Relaxed point defects in Bi2SO6 (C2/c)

Each is one defect in a periodic cell, named by the atoms that it adds and removes. Nearby atoms may have rearranged, and its site needn't be the most stable one. Unless it was free, the lattice is the bulk crystal's, which may come from another functional.

One interstitial Ni atom (Bi20NiO60S10, charge -1, atomic moments summing to 1 μB), loosely relaxed in r2SCAN:
91
Lattice="-7.113 6.3447 -0.0124 -4.7533 -6.3447 -7.8554 -2.3596 -8.4596 7.843" pbc="T T T"
O -4.912 -5.482 -6.966
O -8.641 -2.019 -6.923
O -7.42 -4.614 -6.544
S -4.963 -4.552 -5.774
O -11.246 -1.491 -5.55
O -3.54 -4.514 -5.261
Bi -8.034 -6.126 -4.828
O -9.306 -4.112 -4.809
O -9.007 -0.068 -4.797
O -5.647 -9.512 -4.723
O -5.674 -5.271 -4.668
Bi -8.168 -2.118 -4.506
Bi -10.923 -4.223 -3.269
Bi -10.797 0.077 -3.276
O -6.27 0.958 -3.257
O -6.181 -7.357 -3.174
O -6.183 -3.103 -3.125
Bi -3.668 -2.023 -3.098
O -9.935 -6.359 -2.973
O -9.797 -2.188 -2.939
O -9.698 1.991 -2.827
O -7.679 -4.849 -2.403
O -7.724 -8.96 -2.27
O -7.705 -0.671 -2.245
O -7.691 3.684 -2.215
S -6.496 -8.177 -1.997
S -6.539 -3.998 -2.007
S -6.51 0.174 -2.023
S -6.575 -12.449 -1.824
O -5.313 -0.65 -1.755
O -5.345 -9.041 -1.659
O -12.488 -6.9 -1.559
O -5.346 -4.78 -1.628
O -10.382 -8.541 -1.013
O -10.244 -4.254 -0.967
O -3.24 -2.277 -0.953
O -6.745 -7.27 -0.851
O -6.955 -3.173 -0.855
O -10.345 -0.043 -0.949
O -6.746 1.075 -0.898
Bi -9.455 -10.526 -0.848
Bi -9.276 -6.305 -0.765
Bi -9.264 -2.04 -0.672
O -6.842 -11.567 -0.646
Bi -9.231 2.164 -0.62
Bi -2.207 0.29 -0.336
O -7.498 -9.307 0.587
Bi -4.883 -6.294 0.634
Bi -4.997 -2.18 0.648
Bi -12.001 -8.449 0.682
Bi -11.835 -4.171 0.688
Bi -4.78 2.158 0.69
O -7.525 -5.306 0.765
O -7.385 -1.032 0.82
O -7.421 3.23 0.798
O -10.861 -6.178 0.906
O -4.134 -0.163 0.893
O -3.885 -8.324 0.993
O -3.852 -4.181 0.998
Ni -7.573 -11.115 1.299
O -8.932 -3.539 1.605
O -8.953 -7.788 1.716
O -1.761 -1.429 1.712
O -8.922 0.586 1.686
S -7.742 -8.57 1.871
S -7.809 -4.438 1.924
S -7.698 -0.17 1.982
S -7.693 4.058 1.979
O -6.567 -7.795 2.223
O -6.588 -3.694 2.269
O -6.558 0.694 2.287
O -7.927 -9.696 2.854
O -4.478 -2.077 2.911
O -4.396 -6.226 2.973
O -11.431 -4.125 2.965
O -8.182 -5.285 3.077
O -7.952 -1.037 3.16
Bi -3.38 -8.407 3.311
Bi -10.501 -6.332 3.278
Bi -3.39 -4.175 3.257
Bi -6.149 -6.336 4.494
Bi -6.114 -2.005 4.477
O -8.638 -3.076 4.713
O -5.106 -8.49 4.778
O -5.117 -4.295 4.808
O -1.586 -5.24 4.867
O -3.015 -6.926 5.777
S -8.845 -3.958 5.883
O -7.653 -4.8 6.078
O -5.68 -6.412 6.667
O -9.036 -3.128 7.084

One interstitial Ni atom (Bi20NiO60S10, charge +1, atomic moments summing to 1 μB), loosely relaxed in r2SCAN:
91
Lattice="-7.113 6.3447 -0.0124 -4.7533 -6.3447 -7.8554 -2.3596 -8.4596 7.843" pbc="T T T"
O -5.217 -5.304 -7.09
O -8.602 -2.197 -6.831
O -6.572 -3.623 -6.069
S -5.437 -4.51 -5.848
O -11.289 -1.508 -5.625
O -9.135 0.056 -4.913
O -9.162 -4.162 -4.84
O -5.667 -5.4 -4.715
O -12.686 -3.212 -4.718
Bi -8.153 -6.41 -4.552
Bi -8.065 -2.189 -4.54
Bi -10.832 -4.19 -3.272
Bi -3.728 -2.061 -3.326
Bi -10.824 0.006 -3.274
O -6.214 -3.197 -3.156
O -6.264 1.075 -3.166
O -6.311 -7.417 -3.145
O -9.793 -2.198 -2.973
O -9.791 1.995 -3.001
O -9.827 -6.46 -2.944
O -7.676 -0.639 -2.276
O -7.728 3.606 -2.27
O -7.747 -9.095 -2.228
O -7.697 -4.844 -2.242
S -6.634 -12.446 -2.078
S -6.559 -8.259 -1.96
S -6.487 -4.049 -1.977
S -6.501 0.215 -1.991
O -5.348 -9.067 -1.682
O -12.514 -6.831 -1.659
O -5.305 -4.882 -1.694
O -5.294 -0.583 -1.709
O -10.255 -4.238 -0.972
O -3.262 -2.219 -1.005
O -10.291 -0.06 -1.013
O -7.013 -11.601 -0.916
O -10.39 -8.582 -0.943
O -6.812 -7.394 -0.792
O -6.726 -3.166 -0.812
O -6.793 1.067 -0.821
Bi -9.303 -10.539 -0.711
Bi -2.163 -4.184 -0.709
Bi -9.164 -2.012 -0.7
Bi -2.262 -0.017 -0.683
Bi -9.284 -6.31 -0.636
Ni -12.768 -6.361 0.379
Bi -4.91 -6.295 0.637
Bi -11.863 -3.913 0.618
Bi -4.944 -2.151 0.637
Bi -12.075 -8.822 0.707
Bi -4.929 2.029 0.669
O -7.482 -9.573 0.75
O -7.465 -5.291 0.764
O -7.385 -1.068 0.799
O -7.428 3.134 0.782
O -3.893 -4.154 0.918
O -10.864 -1.903 0.929
O -10.918 -6.078 0.965
O -3.881 0.064 0.964
O -8.88 -7.846 1.662
O -8.88 -3.577 1.673
O -1.817 -1.572 1.692
O -8.873 0.596 1.674
S -7.695 -8.688 1.915
S -7.709 -4.43 1.943
S -7.673 -0.203 1.969
S -7.72 3.981 1.954
O -6.519 -12.223 2.213
O -6.473 -7.894 2.152
O -6.493 -3.641 2.22
O -6.484 0.623 2.252
O -4.388 -10.412 2.934
O -4.432 -6.217 2.923
O -4.458 -2.037 2.977
O -7.938 -9.535 3.106
O -7.982 -5.297 3.11
O -7.925 -1.068 3.143
Bi -10.461 -6.382 3.221
Bi -3.397 -4.226 3.219
Bi -10.443 -2.092 3.296
Bi -6.123 -6.319 4.554
O -1.571 -5.257 4.628
Bi -6.105 -2.11 4.593
O -8.656 -3.146 4.695
O -5.079 -8.543 4.845
O -5.055 -4.337 4.865
O -2.989 -7.01 5.47
S -8.906 -4.02 5.86
O -7.696 -4.813 6.146
O -5.624 -6.481 6.849
O -9.193 -3.163 7.035

One interstitial Ni atom (Bi20NiO60S10, charge +3, atomic moments summing to 1 μB), loosely relaxed in r2SCAN:
91
Lattice="-7.113 6.3447 -0.0124 -4.7533 -6.3447 -7.8554 -2.3596 -8.4596 7.843" pbc="T T T"
O -5.146 -5.253 -7.115
O -8.779 -1.998 -6.869
O -6.663 -3.669 -6.152
S -5.387 -4.379 -5.948
O -11.28 -1.411 -5.637
O -9.261 -4.154 -4.895
O -9.148 0.105 -4.876
O -5.457 -5.209 -4.735
O -12.586 -3.184 -4.69
Bi -8.111 -6.377 -4.636
Bi -8.19 -2.153 -4.599
Bi -10.871 -4.237 -3.363
Bi -3.747 -6.287 -3.302
Bi -3.801 -2.103 -3.173
O -6.191 -7.392 -3.128
O -6.135 -3.168 -3.083
O -6.159 1.098 -3.113
O -9.791 -6.431 -2.978
O -2.739 -4.256 -2.958
O -9.866 -2.24 -2.969
O -7.812 -8.981 -2.333
O -7.681 -4.824 -2.283
O -7.668 -0.591 -2.312
O -7.651 3.638 -2.191
S -6.625 -12.43 -2.007
S -6.578 -8.255 -2.012
S -6.468 0.199 -1.985
S -6.484 -4.039 -1.94
O -5.456 -9.21 -1.7
O -5.287 -0.652 -1.707
O -12.496 -6.746 -1.632
O -5.323 -4.906 -1.615
O -10.455 -8.514 -0.953
O -3.273 -2.237 -1.022
O -10.273 -0.052 -0.983
O -7.073 -11.53 -0.886
O -6.772 -7.465 -0.778
Bi -9.227 -6.396 -0.754
O -10.104 -4.312 -0.766
O -6.769 -3.181 -0.77
Bi -9.188 -2.048 -0.764
O -6.745 1.022 -0.789
Bi -9.558 -10.585 -0.723
Bi -2.195 0.032 -0.662
Bi -9.273 2.145 -0.694
Bi -5.781 -10.196 0.454
Bi -4.842 -6.229 0.563
Bi -4.961 -2.117 0.643
O -7.93 -9.537 0.743
Bi -12.135 -8.507 0.666
Bi -5.011 2.017 0.659
O -7.233 -5.343 0.823
O -7.339 -1.067 0.823
O -7.377 3.162 0.804
O -3.919 -4.192 0.878
O -10.875 -2.33 0.875
O -10.764 -6.015 1.037
O -3.896 0.067 0.96
Ni -10.439 -4.234 1.077
O -8.662 -3.555 1.622
O -1.807 -1.593 1.724
O -8.893 0.562 1.663
O -8.808 -7.601 1.8
O -6.6 -11.894 2.038
S -7.868 -8.681 2.001
S -7.521 -4.458 1.964
S -7.674 -0.202 1.97
S -7.665 4.022 1.969
O -6.447 -8.269 2.092
O -6.358 -3.614 2.266
O -6.514 0.675 2.263
O -11.19 -4.147 2.81
O -4.411 -6.255 2.896
O -4.44 -1.955 2.936
O -8.196 -9.524 3.141
O -7.883 -5.262 3.137
Bi -3.408 -4.259 3.243
O -7.904 -1.047 3.164
Bi -3.32 -8.405 3.354
Bi -10.434 -6.365 3.354
Bi -6.106 -2.06 4.528
Bi -6.102 -6.335 4.56
O -1.654 -5.246 4.659
O -8.606 -3.115 4.723
O -4.998 -8.618 4.848
O -5.086 -4.342 4.802
O -2.989 -7.009 5.592
S -8.816 -3.996 5.891
O -7.602 -4.807 6.128
O -5.651 -6.519 6.827
O -9.044 -3.145 7.087

One interstitial Fe atom (Bi20FeO60S10, charge +2, atomic moments summing to 3.9 μB), loosely relaxed in r2SCAN:
91
Lattice="-7.113 6.3447 -0.0124 -4.7533 -6.3447 -7.8554 -2.3596 -8.4596 7.843" pbc="T T T"
O -5.091 -5.271 -7.015
O -8.579 -2.229 -6.864
O -6.627 -3.711 -6.053
S -5.442 -4.502 -5.764
O -11.238 -1.52 -5.633
O -9.111 0.042 -4.888
O -9.177 -4.162 -4.838
O -5.651 -5.426 -4.665
O -12.646 -3.203 -4.708
Bi -8.156 -6.422 -4.544
Bi -8.058 -2.219 -4.511
Bi -10.82 -4.177 -3.278
Bi -3.731 -2.041 -3.331
O -6.238 -3.207 -3.156
Bi -10.8 -0.008 -3.246
O -6.333 1.084 -3.198
O -6.347 -7.422 -3.148
O -9.774 -2.208 -2.959
O -9.76 1.994 -3.008
O -9.809 -6.481 -2.917
O -7.687 -0.664 -2.275
O -7.727 3.636 -2.258
O -7.746 -9.141 -2.235
O -7.717 -4.846 -2.221
S -6.602 -8.247 -1.956
S -6.504 -4.048 -1.965
S -6.527 0.22 -2.015
O -5.301 -0.551 -1.753
O -12.503 -6.915 -1.746
O -5.319 -4.876 -1.688
O -5.361 -9.006 -1.646
O -10.392 -8.661 -0.954
O -3.256 -2.186 -0.998
O -10.26 -0.039 -1.001
O -6.841 -11.616 -0.919
O -10.273 -4.234 -0.92
Bi -9.287 -10.578 -0.761
O -6.908 -7.382 -0.804
O -6.741 -3.154 -0.809
O -6.817 1.067 -0.843
Bi -9.285 -6.271 -0.656
Bi -9.145 -1.998 -0.694
Bi -2.266 -0.042 -0.682
Bi -9.261 2.176 -0.715
Fe -12.857 -6.313 0.384
Bi -4.786 -10.101 0.625
Bi -4.915 -6.244 0.625
Bi -4.953 -2.135 0.64
O -7.508 -9.597 0.747
Bi -12.005 -8.896 0.714
Bi -4.936 1.992 0.654
O -7.465 -5.283 0.767
O -7.376 -1.058 0.796
O -7.409 3.131 0.783
O -3.748 -8.207 0.942
O -11.077 -6.216 0.912
O -3.899 -4.146 0.918
O -3.887 0.038 0.95
O -8.901 -7.857 1.653
O -8.89 -3.58 1.684
O -1.773 -1.557 1.705
O -8.863 0.609 1.669
S -7.718 -8.7 1.907
S -7.714 -4.425 1.951
S -7.671 -0.198 1.971
S -7.682 3.983 1.956
O -6.485 -7.919 2.136
O -6.498 -3.635 2.227
O -6.583 -12.134 2.309
O -6.477 0.617 2.264
O -4.405 -10.38 2.909
O -4.446 -6.202 2.905
O -4.443 -2.041 2.961
O -7.961 -9.538 3.107
O -7.98 -5.296 3.116
O -7.933 -1.071 3.136
Bi -10.471 -6.4 3.234
Bi -3.393 -4.226 3.203
Bi -10.434 -2.084 3.291
Bi -6.133 -6.322 4.543
O -1.518 -5.235 4.597
Bi -6.11 -2.132 4.578
O -8.644 -3.131 4.704
O -5.066 -4.353 4.843
O -5.051 -8.553 4.864
O -2.997 -6.931 5.457
S -1.816 -6.111 5.712
S -8.887 -4.014 5.868
O -7.689 -4.831 6.133
O -5.639 -6.504 6.84
O -9.135 -3.161 7.056

One interstitial Fe atom (Bi20FeO60S10, charge +4, atomic moments summing to 3.8 μB), loosely relaxed in r2SCAN:
91
Lattice="-7.113 6.3447 -0.0124 -4.7533 -6.3447 -7.8554 -2.3596 -8.4596 7.843" pbc="T T T"
O -5.184 -5.283 -7.116
O -8.81 -1.999 -6.862
O -6.68 -3.671 -6.16
S -5.428 -4.411 -5.952
O -11.29 -1.396 -5.634
O -9.261 -4.145 -4.898
O -9.131 0.123 -4.88
O -5.496 -5.219 -4.733
O -12.575 -3.188 -4.691
Bi -8.112 -6.39 -4.634
Bi -8.183 -2.154 -4.611
Bi -10.865 -4.217 -3.383
Bi -3.752 -6.287 -3.297
Bi -3.81 -2.099 -3.163
O -6.199 -7.421 -3.131
O -6.139 -3.171 -3.08
O -6.178 1.093 -3.128
O -9.795 -6.428 -2.979
O -2.723 -4.254 -2.964
O -9.861 -2.218 -2.989
O -7.848 -8.995 -2.352
O -7.695 -4.816 -2.272
O -7.659 -0.61 -2.329
O -7.64 3.635 -2.2
S -6.645 -12.439 -2.031
S -6.626 -8.256 -2.008
S -6.47 0.197 -1.991
S -6.482 -4.05 -1.94
O -5.281 -0.64 -1.716
O -5.516 -9.198 -1.629
O -12.511 -6.683 -1.577
O -5.326 -4.928 -1.633
O -3.291 -2.242 -1.017
O -10.241 -0.041 -1.017
O -7.195 -11.559 -0.917
O -10.452 -8.47 -0.939
O -6.876 -7.424 -0.81
Bi -9.224 -6.427 -0.776
O -6.749 -3.194 -0.76
Bi -9.127 -1.986 -0.813
O -6.762 1.015 -0.8
Bi -9.611 -10.585 -0.741
O -10.123 -4.246 -0.728
Bi -9.266 2.149 -0.689
Bi -2.221 0.003 -0.64
Bi -5.9 -10.385 0.415
Bi -4.832 -6.264 0.567
Bi -4.971 -2.132 0.649
O -7.916 -9.569 0.715
Bi -12.161 -8.526 0.68
Bi -5.019 2.008 0.663
O -7.137 -5.387 0.847
O -7.337 -1.073 0.829
O -7.369 3.169 0.803
O -3.931 -4.215 0.873
O -10.752 -2.297 0.906
O -3.903 0.057 0.967
O -10.689 -5.925 1.065
Fe -10.422 -4.13 1.077
O -8.593 -3.628 1.619
O -1.816 -1.607 1.728
O -8.895 0.56 1.658
O -8.779 -7.616 1.76
O -6.613 -11.938 2.022
S -7.828 -8.684 1.975
O -6.406 -8.292 2.028
S -7.448 -4.507 1.983
S -7.678 -0.2 1.972
S -7.664 4.022 1.968
O -6.308 -3.639 2.295
O -6.517 0.673 2.269
O -11.182 -4.098 2.754
O -4.413 -6.271 2.901
O -4.438 -1.967 2.944
O -8.152 -9.52 3.12
O -7.829 -5.305 3.153
Bi -3.428 -4.241 3.233
O -7.912 -1.048 3.168
Bi -3.319 -8.334 3.403
Bi -10.42 -6.389 3.376
Bi -6.105 -2.064 4.515
Bi -6.112 -6.349 4.589
O -1.666 -5.239 4.658
O -8.582 -3.127 4.716
O -5.1 -4.351 4.797
O -5.005 -8.627 4.855
O -2.968 -7.055 5.556
S -8.805 -3.999 5.887
O -7.593 -4.815 6.139
O -5.647 -6.527 6.845
O -9.039 -3.143 7.079

One interstitial Fe atom (Bi20FeO60S10, atomic moments summing to 2.1 μB), loosely relaxed in r2SCAN:
91
Lattice="-7.113 6.3447 -0.0124 -4.7533 -6.3447 -7.8554 -2.3596 -8.4596 7.843" pbc="T T T"
O -4.881 -5.262 -7.028
O -8.55 -2.04 -6.913
O -6.49 -3.686 -6.215
S -5.267 -4.435 -5.87
O -11.301 -1.551 -5.615
O -9.173 -4.069 -4.937
O -9.261 -0.024 -4.908
O -5.734 -9.515 -4.771
Bi -8.213 -6.313 -4.666
O -5.566 -5.314 -4.723
Bi -8.093 -2.136 -4.615
Bi -10.86 -4.138 -3.372
O -6.533 -7.208 -3.292
Bi -3.821 -6.379 -3.259
Bi -3.767 -2.067 -3.185
O -6.26 -3.172 -3.104
O -9.88 -6.42 -3.012
O -9.713 -2.192 -2.983
O -2.799 -4.393 -2.883
O -5.775 0.938 -2.881
O -7.626 -9.147 -2.373
O -7.778 -4.811 -2.257
O -7.685 3.488 -2.279
S -6.573 -8.148 -2.168
O -7.585 -0.545 -2.246
O -5.21 -8.751 -2.136
S -6.517 -12.464 -2.014
S -6.554 -4.048 -1.955
O -12.51 -7.031 -1.778
S -6.345 0.122 -1.803
O -5.389 -4.915 -1.686
O -5.32 -0.864 -1.43
O -10.453 -4.242 -1.093
O -10.3 -8.565 -1.045
O -10.315 -0.112 -0.987
O -6.811 -7.437 -0.908
O -3.143 -2.204 -0.885
O -6.716 -11.58 -0.843
Bi -9.393 -6.291 -0.761
O -6.787 -3.216 -0.755
Bi -9.294 -10.572 -0.677
Bi -9.222 -2.047 -0.709
O -6.676 1.008 -0.679
Bi -2.174 -4.238 -0.637
Bi -2.212 0.039 -0.626
Bi -5.163 -9.938 0.17
Bi -12.07 -8.533 0.589
Bi -4.9 -6.27 0.643
Bi -4.927 2.157 0.622
O -11.09 -6.513 0.66
Bi -4.938 -2.15 0.661
O -7.62 -9.543 0.824
O -7.499 -5.378 0.826
O -7.388 -1.109 0.797
O -7.492 3.173 0.751
O -3.875 -4.194 0.92
O -3.976 0.102 0.892
O -3.775 -8.254 0.967
O -1.808 -1.441 1.635
O -8.868 0.589 1.629
O -8.953 -3.694 1.725
O -8.944 -7.842 1.826
Fe -11.467 -5.269 1.903
S -7.766 4.036 1.918
S -7.748 -8.679 2.02
S -7.76 -4.524 2.002
S -7.692 -0.23 1.954
O -6.51 -7.905 2.188
O -6.509 -12.002 2.338
O -6.555 -3.703 2.273
O -6.507 0.584 2.271
O -4.383 -6.245 2.91
O -4.413 -2.022 2.971
O -4.535 -10.247 3.11
O -8.004 -1.099 3.107
O -7.939 -9.545 3.2
O -8.013 -5.382 3.182
Bi -3.348 -8.383 3.268
Bi -3.353 -4.231 3.285
Bi -10.346 -6.773 3.685
Bi -6.065 -6.299 4.574
Bi -6.121 -2.144 4.555
O -8.704 -3.18 4.663
O -8.575 1.081 4.657
O -5.037 -4.278 4.852
O -5.116 -8.503 5.001
O -3.025 -6.841 5.58
S -8.947 -4.021 5.847
O -7.693 -4.719 6.2
O -5.639 -6.377 6.877
O -9.341 -3.156 6.973

One interstitial Fe atom (Bi20FeO60S10, charge -2, atomic moments summing to 2 μB), loosely relaxed in r2SCAN:
91
Lattice="-7.113 6.3447 -0.0124 -4.7533 -6.3447 -7.8554 -2.3596 -8.4596 7.843" pbc="T T T"
O -5.153 -5.379 -7.076
O -8.608 -2.022 -6.883
O -6.521 -3.588 -6.223
S -5.401 -4.484 -5.933
O -11.291 -1.506 -5.718
O -9.27 0.076 -4.997
O -9.02 -4.105 -4.781
O -5.723 -5.298 -4.738
O -12.681 -3.168 -4.718
Bi -8.087 -6.318 -4.569
Bi -8.126 -2.047 -4.582
Bi -10.791 -4.213 -3.357
Bi -10.884 -0.012 -3.409
Bi -3.735 -2.167 -3.201
O -9.906 -2.094 -3.229
O -6.204 -7.368 -3.129
O -6.478 -3.143 -3.086
O -9.862 -6.489 -2.99
O -9.825 1.937 -2.993
O -7.711 -0.303 -2.354
O -7.638 -9.085 -2.255
O -7.794 -4.945 -2.205
S -6.405 0.319 -2.064
S -6.536 -12.576 -1.984
S -6.463 -8.25 -1.975
S -6.795 -3.91 -1.873
O -5.266 -9.084 -1.724
O -12.459 -7.02 -1.659
O -5.359 -0.664 -1.744
O -5.554 -4.473 -1.335
O -2.929 -2.363 -1.143
O -10.331 -8.626 -0.993
O -3.523 -6.35 -0.954
O -10.422 -4.437 -0.896
O -7.399 -2.98 -0.881
O -6.562 1.248 -0.926
O -6.87 -11.697 -0.836
O -6.73 -7.412 -0.799
Bi -9.257 1.975 -0.759
Bi -9.251 -10.61 -0.664
Bi -2.198 -0.125 -0.659
Bi -9.344 -6.373 -0.645
Bi -9.85 -2.123 -0.647
Bi -12.062 -8.537 0.594
Bi -4.815 2.152 0.626
Bi -5.103 -10.755 0.672
Bi -5.116 -6.29 0.744
O -7.551 -5.533 0.745
O -7.348 -9.532 0.825
Bi -4.715 -2.298 0.838
O -6.942 -0.66 0.81
O -7.526 3.143 0.756
O -4.404 -8.507 0.917
O -11.041 -6.417 0.938
O -3.738 -4.28 1.014
O -3.759 0.291 1.081
Fe -7.263 -2.617 1.185
O -9.06 -2.084 1.328
O -8.944 -7.984 1.694
O -1.818 -1.513 1.72
O -8.688 0.689 1.78
S -7.609 -4.474 1.851
S -7.732 4.004 1.923
S -7.698 -8.71 2.008
S -7.421 0.018 2.031
O -6.522 -12.207 2.207
O -6.593 -7.8 2.332
O -9.01 -4.643 2.397
O -6.358 0.984 2.384
O -4.514 -10.636 2.904
O -4.204 -6.404 2.95
O -6.636 -4.968 2.897
Bi -10.406 -2.291 3.008
O -4.323 -2.11 3.031
O -7.928 -9.612 3.142
O -7.534 -0.96 3.128
Bi -10.481 -6.378 3.198
Bi -3.218 -4.39 3.312
O -8.363 -7.336 4.594
Bi -5.926 -6.451 4.575
O -8.489 -3.098 4.636
Bi -5.989 -2.193 4.608
O -8.569 0.99 4.708
O -4.841 -4.444 4.944
O -5.111 -8.669 4.956
O -9.896 -4.913 5.356
O -2.952 -7.048 5.549
S -8.804 -4.016 5.75
O -7.57 -4.74 6.116
O -5.515 -6.421 6.926
O -9.236 -3.215 6.921

One interstitial Fe atom (Bi20FeO60S10, charge -4, atomic moments summing to 2 μB), loosely relaxed in r2SCAN:
91
Lattice="-7.113 6.3447 -0.0124 -4.7533 -6.3447 -7.8554 -2.3596 -8.4596 7.843" pbc="T T T"
O -8.943 -2.126 -6.967
O -6.687 -5.315 -6.655
S -5.25 -5.197 -6.088
O -11.259 -1.562 -5.391
O -3.292 -3.911 -5.057
O -9.08 -4.219 -4.99
Bi -8.001 -2.119 -4.939
O -8.997 0.094 -4.905
Bi -8.084 -6.357 -4.828
O -12.721 -3.334 -4.709
O -5.536 -5.512 -4.594
Bi -3.633 -2.281 -3.419
Bi -10.739 0.04 -3.367
Bi -10.726 -4.258 -3.276
O -6.236 -3.167 -3.325
O -9.742 -6.485 -3.118
O -6.298 1.107 -3.103
O -5.909 -7.526 -3.026
O -9.899 -2.247 -2.888
O -9.651 2.019 -2.711
O -7.569 -4.989 -2.487
O -7.761 -0.603 -2.25
O -7.664 -8.942 -2.23
S -6.507 -4.024 -2.157
S -6.58 0.223 -1.959
O -7.796 3.875 -2.025
S -6.338 -8.378 -1.916
O -12.602 -6.71 -1.769
O -5.266 -4.711 -1.755
O -5.399 -0.591 -1.657
O -5.33 -9.421 -1.638
O -10.083 -4.539 -1.171
O -10.492 -8.318 -1.062
O -6.955 -3.179 -1.031
O -10.3 -0.007 -0.951
O -7.262 -11.652 -0.859
Bi -9.039 -6.482 -0.87
O -3.324 -2.244 -0.943
Bi -2.42 -0.047 -0.791
O -6.882 1.093 -0.795
O -6.49 -7.538 -0.706
Bi -9.323 -2.029 -0.7
Bi -2.165 -4.154 -0.552
Bi -9.595 -10.527 -0.528
Bi -12.097 -7.801 0.605
Bi -11.664 -4.479 0.596
Bi -5.045 -2.169 0.554
Bi -5.032 2.126 0.589
Bi -4.872 -6.257 0.654
O -7.519 -5.268 0.703
O -7.5 -1.054 0.759
O -4.092 -0.112 0.824
O -7.239 3.174 0.862
O -3.762 -8.068 1.046
O -10.387 -6.29 0.998
O -3.915 -4.123 0.956
O -6.664 -9.68 1.122
O -8.64 -8.297 1.265
O -8.837 -11.159 1.437
Fe -7.011 -11.723 1.454
O -8.899 -3.518 1.609
O -1.738 -1.649 1.706
O -8.905 0.663 1.668
S -7.773 -4.418 1.879
S -7.728 -0.171 1.925
S -7.42 -8.709 1.959
S -7.634 3.948 2.067
O -6.531 -7.571 2.225
O -6.546 -3.656 2.175
O -6.518 0.621 2.169
O -4.519 -1.999 2.813
O -4.436 -6.129 3
O -8.083 -5.263 3.045
O -11.343 -3.985 3.102
O -7.976 -1.009 3.111
O -7.758 -9.377 3.227
Bi -3.383 -8.332 3.267
Bi -10.557 -6.294 3.338
Bi -3.472 -4.11 3.254
Bi -6.157 -6.291 4.494
Bi -6.136 -2.059 4.513
O -5.224 -8.41 4.726
O -1.881 -5.227 4.671
O -5.158 -4.189 4.745
O -8.6 -3.081 4.795
O -3.076 -7.11 5.568
S -2.046 -6.094 5.837
S -8.893 -3.85 6.02
O -7.775 -4.784 6.256
O -5.686 -6.43 6.798
O -9.054 -2.933 7.162

One interstitial Fe atom (Bi20FeO60S10, charge -3, atomic moments summing to 1 μB), loosely relaxed in r2SCAN:
91
Lattice="-7.113 6.3447 -0.0124 -4.7533 -6.3447 -7.8554 -2.3596 -8.4596 7.843" pbc="T T T"
O -8.906 -2.006 -6.995
O -6.68 -5.263 -6.607
S -5.26 -5.104 -5.998
O -11.269 -1.601 -5.534
O -9.092 -4.205 -4.99
O -9.028 0.058 -5.017
Bi -8.031 -2.135 -4.888
Bi -8.103 -6.349 -4.823
O -12.721 -3.309 -4.709
O -5.505 -5.601 -4.55
Bi -3.886 -2.349 -3.702
Bi -10.735 -4.287 -3.253
O -6.239 -3.157 -3.286
Bi -10.796 -0.111 -3.321
O -9.804 -6.481 -3.123
O -5.894 -7.527 -2.989
O -2.752 -4.285 -3.023
O -6.381 1.245 -3.028
O -9.856 -2.252 -2.933
O -7.548 -4.988 -2.482
O -7.798 -0.53 -2.258
O -7.592 -8.996 -2.185
S -6.505 -4.028 -2.117
O -7.84 3.777 -2.126
S -6.29 -8.394 -1.87
S -6.609 0.29 -1.934
S -6.641 -12.42 -1.816
O -5.265 -4.699 -1.704
O -5.426 -0.532 -1.689
O -5.233 -9.382 -1.601
O -12.487 -6.786 -1.545
O -9.963 -4.424 -1.164
O -10.374 -8.482 -1.084
O -6.961 -3.166 -1.004
O -10.362 -0.057 -1.009
Bi -9.008 -6.498 -0.882
O -3.334 -2.207 -0.829
Bi -9.234 -2.043 -0.76
Bi -2.453 -0.047 -0.78
O -6.454 -7.55 -0.666
Bi -2.269 -4.104 -0.697
O -6.911 1.083 -0.716
O -6.986 -11.632 -0.609
Bi -9.507 -10.558 -0.545
Bi -5.03 -2.188 0.619
Bi -5.088 2.114 0.594
Bi -12.042 -8.138 0.666
Bi -4.836 -6.316 0.67
O -7.47 -5.3 0.676
Bi -11.497 -4.321 0.681
O -10.379 -6.315 0.79
O -7.485 -1.086 0.815
O -7.443 3.137 0.801
O -4.147 -0.058 0.867
O -3.793 -8.225 1.028
O -3.863 -4.13 0.987
O -8.57 -8.251 1.111
O -6.6 -9.653 1.301
O -8.842 -11.045 1.523
O -8.968 -3.6 1.494
O -8.934 0.63 1.646
Fe -7.091 -11.6 1.742
O -12.488 -6.038 1.845
S -7.811 -4.457 1.835
O -1.795 -1.603 1.752
S -7.744 -0.175 1.949
S -7.436 -8.602 1.957
S -7.707 3.941 2.02
O -6.543 -7.463 2.206
O -6.634 -3.647 2.184
O -6.552 0.651 2.188
O -4.479 -2.061 2.866
O -4.378 -6.171 3.008
O -8.165 -5.288 2.994
O -11.354 -4.021 2.987
O -7.913 -9.125 3.245
Bi -10.582 -6.314 3.216
O -7.993 -0.98 3.16
Bi -3.388 -8.324 3.349
Bi -3.394 -4.171 3.274
Bi -6.16 -6.284 4.504
Bi -6.122 -2.11 4.531
O -5.171 -8.31 4.719
O -5.113 -4.228 4.746
O -8.664 -3.09 4.802
O -1.676 -5.204 4.882
O -2.999 -6.996 5.744
S -8.975 -3.903 5.996
O -7.822 -4.779 6.266
O -5.778 -6.446 6.829
O -9.22 -3.018 7.151
